Relaxed structures from a DFT study of the aqueous cleavage of the Si-N bond of Si(NH2)3-N(SiH3)2 (a cluster model of silicon nitride) by HF with acetic acid; 3 further explicit waters, its parts already together

They can include metastable forms and fragments. Learned potentials proposed many of the starting structures.

The reactants' complex (2 C, 1 F, 23 H, 4 N, 5 O and 3 Si atoms, singlet), relaxed in B3LYP-D4 in a continuum of water:
38
pbc="F F F"
N -1.302 -1.489 2.533
Si -0.782 -0.666 1.159
N 0.843 0.145 1.452
N -0.404 -1.743 -0.1
N -1.856 0.614 0.758
Si -2.899 0.428 -0.639
Si -2.053 2.05 1.737
F 1.855 -0.689 -1.697
C -0.182 3.534 -1.93
C 0.599 2.343 -1.454
O 1.115 2.292 -0.333
O 0.662 1.358 -2.316
O 1.642 -3.706 0.615
O 1.949 -3.322 -2.297
O 3.111 -1.318 0.501
H -0.809 -2.294 2.913
H -1.958 -1.087 3.199
H 1.659 -0.493 1.328
H 0.918 0.545 2.395
H 0.228 -1.432 -0.845
H -1.118 -2.378 -0.455
H -3.89 1.53 -0.575
H -3.605 -0.876 -0.599
H -2.148 0.522 -1.911
H -1.95 3.268 0.901
H -0.978 2.049 2.759
H -3.37 2.061 2.422
H 1.187 0.522 -1.983
H -1.255 3.3 -1.825
H 0.014 3.734 -2.993
H 0.047 4.415 -1.318
H 1.916 -2.345 -2.176
H 0.845 -3.145 0.486
H 2.348 -3.032 0.704
H 1.01 0.927 0.777
H 1.867 -3.655 -1.382
H 3.993 -0.926 0.576
H 2.755 -1.041 -0.387

The products' complex (2 C, 1 F, 23 H, 4 N, 5 O and 3 Si atoms, singlet), relaxed in B3LYP-D4 in a continuum of water:
38
pbc="F F F"
N 1.791 -1.84 0.852
Si 0.213 -1.845 1.495
N 0.409 -0.048 2.156
N -0.019 -3.716 0.973
N 0.781 -0.072 -2.07
Si 2.43 0.289 -2.407
Si -0.187 -1.371 -2.658
F 0.016 -2.35 3.054
C -2.096 3.155 -0.503
C -1.468 1.882 0.026
O -0.202 1.803 0.046
O -2.22 0.941 0.422
O -2.333 0.613 3.205
O 1.398 3.832 -0.776
O -1.2 -1.515 0.717
H 2.322 -0.982 0.736
H 0.383 0.458 -1.283
H -0.375 0.199 2.78
H 0.376 0.65 1.386
H 0.699 -4.337 1.359
H -0.923 -4.077 1.293
H 2.611 1.715 -2.792
H 3.325 0.042 -1.244
H 2.868 -0.575 -3.532
H 0.054 -2.677 -1.983
H 0.117 -1.578 -4.098
H -1.621 -1.031 -2.499
H 1.274 0.097 2.684
H -1.791 3.298 -1.552
H -1.714 4.017 0.065
H -3.191 3.125 -0.44
H -0.004 -3.836 -0.046
H -2.413 0.803 2.245
H 2.128 -2.56 0.218
H 1.812 3.519 -1.594
H 0.793 3.095 -0.503
H -1.526 -0.579 0.624
H -2.517 1.457 3.642

An intermediate (2 C, 1 F, 23 H, 4 N, 5 O and 3 Si atoms, singlet), relaxed in B3LYP-D4 in a continuum of water:
38
pbc="F F F"
N -0.486 -0.19 -2.367
Si 0.19 0.722 -0.778
N 0.704 1.735 0.81
N -1.674 0.87 -0.146
N 1.893 0.685 -1.41
Si 2.452 1.942 -2.45
Si 2.903 -0.615 -0.888
F -0.115 2.215 -1.573
C -1.335 -0.431 4.692
C -0.921 -0.141 3.259
O -1.304 0.955 2.747
O -0.226 -0.999 2.64
O -0.734 -3.12 -0.712
O -2.942 -1.616 -1.294
O 0.329 -0.776 0.04
H -0.546 0.446 -3.166
H 0.155 -0.94 -2.64
H 1.63 1.444 1.135
H 0.765 2.737 0.614
H -1.711 0.869 0.889
H -2.259 0.084 -0.458
H 2.46 3.287 -1.812
H 3.856 1.659 -2.852
H 1.668 2.055 -3.711
H 4.26 -0.409 -1.471
H 2.463 -1.958 -1.35
H 3.099 -0.671 0.586
H 0.054 1.608 1.608
H -2.428 -0.567 4.725
H -1.095 0.43 5.334
H -0.849 -1.335 5.084
H -2.131 1.728 -0.464
H -3.536 -2.012 -1.947
H -1.412 -0.628 -2.253
H -0.763 -3.675 0.082
H -0.283 -2.279 -0.426
H 0.128 -0.802 1.017
H -2.261 -2.305 -1.093

An intermediate (2 C, 1 F, 23 H, 4 N, 5 O and 3 Si atoms, singlet), relaxed in B3LYP-D4 in a continuum of water:
38
pbc="F F F"
N -1.204 -1.906 -1.832
Si 0.038 -1.051 -0.961
N 0.269 -1.235 0.789
N -1.33 0.333 -0.508
N 1.115 0.125 -1.709
Si 2.818 -0.259 -1.734
Si 0.641 1.576 -2.531
F 1.16 -2.334 -1.25
C 2.141 3.051 1.871
C 1.214 1.885 1.681
O -0.014 2.02 1.582
O 1.806 0.722 1.599
O -3.397 -0.906 1.259
O -1.698 0.331 3.097
O -2.492 -3.352 0.241
H -1.992 -1.396 -2.227
H -0.889 -2.613 -2.494
H 1.15 -0.065 1.306
H 0.743 -2.099 1.051
H -1.753 0.81 -1.308
H -0.562 -1.147 1.375
H 3.213 -1.15 -2.855
H 3.547 1.024 -1.927
H 3.29 -0.846 -0.461
H 1.603 1.87 -3.62
H -0.707 1.41 -3.133
H 0.586 2.76 -1.632
H -0.944 1.053 0.119
H 2.952 2.794 2.567
H 1.59 3.932 2.223
H 2.6 3.281 0.895
H -2.12 -0.091 0.01
H -2.799 -0.596 1.975
H -3.098 -1.812 1.019
H -1.112 -0.215 3.643
H -1.094 0.881 2.554
H -3.214 -3.875 -0.137
H -2.055 -2.91 -0.538

An intermediate (2 C, 1 F, 23 H, 4 N, 5 O and 3 Si atoms, singlet), relaxed in B3LYP-D4 in a continuum of water:
38
pbc="F F F"
N -1.014 -2.352 -2.329
Si 0.005 -1.392 -1.364
N 0.058 -1.635 0.484
N -1.536 -0.205 -0.985
N 1.022 -0.067 -1.877
Si 0.518 1.279 -2.859
Si 2.747 -0.217 -1.627
F 1.287 -2.523 -1.482
C 1.456 2.951 0.917
C 0.545 1.77 1.178
O -0.682 1.859 0.877
O 1.068 0.722 1.672
O -2.726 -1.809 1.247
O -2.318 0.482 2.631
O -0.004 -0.406 3.93
H -1.969 -2.123 -2.585
H -0.673 -3.189 -2.791
H 0.396 -0.773 0.978
H 0.689 -2.396 0.748
H -1.962 0.197 -1.825
H -0.879 -1.854 0.877
H 0.332 2.526 -2.077
H 1.543 1.539 -3.9
H -0.768 0.956 -3.527
H 3.429 -1.038 -2.659
H 3.31 1.157 -1.717
H 3.06 -0.755 -0.285
H -1.295 0.581 -0.352
H 2.082 3.147 1.8
H 0.891 3.853 0.647
H 2.135 2.694 0.087
H -2.285 -0.728 -0.513
H -3.128 -2.499 1.794
H -2.677 -0.998 1.821
H -1.629 0.169 3.258
H -1.787 0.976 1.958
H 0.316 0.09 4.698
H 0.441 0.009 3.151

An intermediate (2 C, 1 F, 23 H, 4 N, 5 O and 3 Si atoms, singlet), relaxed in B3LYP-D4 in a continuum of water:
38
pbc="F F F"
N -1.111 -2.62 0.09
Si -0.717 -0.713 -0.009
N -0.797 -0.561 1.757
N -0.122 1.127 -0.21
N -2.452 -0.284 -0.311
Si -3.081 -0.2 -1.914
Si -3.406 0.034 1.097
F -0.457 -0.942 -1.708
C 3.81 1.766 2.601
C 2.975 1.01 1.587
O 2.71 1.578 0.485
O 2.556 -0.149 1.897
O 2.806 -0.11 -1.718
O 0.851 0.553 -3.613
O 1.134 -1.231 0.07
H -1.419 -2.984 -0.816
H -0.302 -3.181 0.373
H -0.279 0.198 2.195
H 2.22 0.251 -2.419
H -0.257 1.464 -1.167
H 0.877 1.288 0.019
H -2.368 0.789 -2.768
H -4.506 0.224 -1.877
H -3.047 -1.504 -2.633
H -3.581 -1.119 2.019
H -3.008 1.233 1.881
H -4.787 0.342 0.61
H -0.647 -1.397 2.318
H 4.651 2.271 2.103
H 4.181 1.107 3.397
H 3.179 2.549 3.055
H -0.668 1.752 0.389
H 0.514 1.461 -3.615
H -1.864 -2.821 0.754
H 2.822 0.575 -1.009
H 1.681 -1 -0.73
H 1.671 -0.819 0.851
H 0.239 0.06 -3.031

An intermediate (2 C, 1 F, 23 H, 4 N, 5 O and 3 Si atoms, singlet), relaxed in B3LYP-D4 in a continuum of water:
38
pbc="F F F"
N -1.501 0.527 0.266
Si -0.888 -0.673 -1.145
N 0.542 0.398 -1.36
N -1.98 0.393 -2.392
N -0.011 -1.816 0.252
Si 1.211 -2.913 -0.498
Si -1.119 -2.672 1.38
F -2.317 -1.588 -0.856
C 2.665 1.619 2.798
C 1.538 0.78 2.223
O 1.805 -0.363 1.755
O 0.373 1.287 2.208
O -0.233 2.957 -1.773
O -0.019 3.74 0.924
O -0.392 -1.741 -2.404
H -1.706 1.462 -0.097
H -2.362 0.204 0.713
H 1.172 0.075 -2.094
H 1.116 0.525 -0.527
H -2.977 0.395 -2.151
H -1.681 1.373 -2.461
H 0.545 -4.027 -1.197
H 1.963 -3.485 0.649
H 2.153 -2.157 -1.339
H -0.282 -3.171 2.498
H -1.739 -3.82 0.691
H -2.119 -1.731 1.916
H 0.366 3.406 -2.387
H 2.932 2.389 2.055
H 2.336 2.14 3.708
H 3.556 1.013 3.009
H -1.911 0 -3.334
H -0.077 3.49 -0.026
H -0.799 0.692 1.024
H 0.588 -1.19 0.863
H 0.152 2.896 1.397
H -1.038 -2.427 -2.619
H 0.135 2.014 -1.671

An intermediate (2 C, 1 F, 23 H, 4 N, 5 O and 3 Si atoms, singlet), relaxed in B3LYP-D4 in a continuum of water:
38
pbc="F F F"
N -0.392 0.338 2.329
Si 0.092 -0.697 0.906
N 1.862 0.226 0.809
N 0.824 -1.764 -0.645
N -1.403 -1.765 0.822
Si -2.732 -1.203 -0.115
Si -1.458 -3.205 1.759
F 0.911 -1.834 1.914
C 1.773 1.361 -4.325
C 1.413 1.121 -2.886
O 2.206 1.276 -1.956
O 0.168 0.73 -2.706
O 0.727 2.742 2.482
O -0.775 3.124 0.254
O -0.517 0.424 -0.291
H -1.39 0.555 2.29
H -0.263 -0.167 3.207
H 2.649 -0.4 0.999
H 1.922 0.983 1.495
H 0.104 -1.878 -1.363
H 1.648 -1.387 -1.122
H -3.866 -2.157 0.051
H -3.259 0.126 0.301
H -2.467 -1.146 -1.579
H -2.783 -3.863 1.582
H -0.439 -4.216 1.361
H -1.299 -2.98 3.223
H 2.015 0.651 -0.118
H 2.825 1.657 -4.419
H 1.584 0.447 -4.909
H 1.124 2.151 -4.735
H 1.074 -2.705 -0.332
H -0.253 3.145 1.097
H 0.292 1.802 2.504
H 0.486 3.166 3.318
H -0.664 1.354 -0.004
H -0.067 0.591 -1.703
H -1.67 3.397 0.504
